Relaxed structures from a DFT study of the gas-phase reaction MoOF4 + SiH3NHSiH3 → MoO(N(SiH3)2)F3 + HF; second reactant: a molecular model of an imide bridge, surface modeled: silicon nitride

They can include metastable forms and fragments. Learned potentials proposed many of the starting structures.

A free molecule (3 F, 6 H, 1 Mo, 1 N, 1 O and 2 Si atoms, singlet), relaxed in ωB97X-D3(BJ):
14
pbc="F F F"
Mo 1.542 -0.546 -0.006
F 3.248 0.12 0.32
F 1.808 0.274 -1.666
F 1.489 -0.642 1.86
O 1.515 -2.134 -0.42
Si -1.59 -1.086 -0.412
H -1.411 -1.606 -1.785
H -1.611 -2.194 0.569
H -2.836 -0.284 -0.317
N -0.268 0.002 -0.027
Si -0.463 1.69 0.386
H -1.285 1.825 1.61
H 0.93 2.156 0.632
H -1.071 2.427 -0.744

The reactants' complex (4 F, 7 H, 1 Mo, 1 N, 1 O and 2 Si atoms, singlet), relaxed in ωB97X-D3(BJ):
16
pbc="F F F"
Mo -0.49 -1.245 1.435
F 1.168 -0.844 2.154
F -1.948 -1.156 0.295
F 0.374 -2.247 0.137
F -1.153 0.246 2.309
O -0.978 -2.433 2.453
Si 1.618 0.06 -1.073
H 2.627 -0.646 -0.26
H 1.056 -0.781 -2.149
H 2.226 1.279 -1.669
N 0.263 0.564 -0.036
H 0.612 1.198 0.683
Si -1.09 1.34 -0.89
H -2.178 1.627 0.066
H -0.6 2.613 -1.481
H -1.506 0.426 -1.974
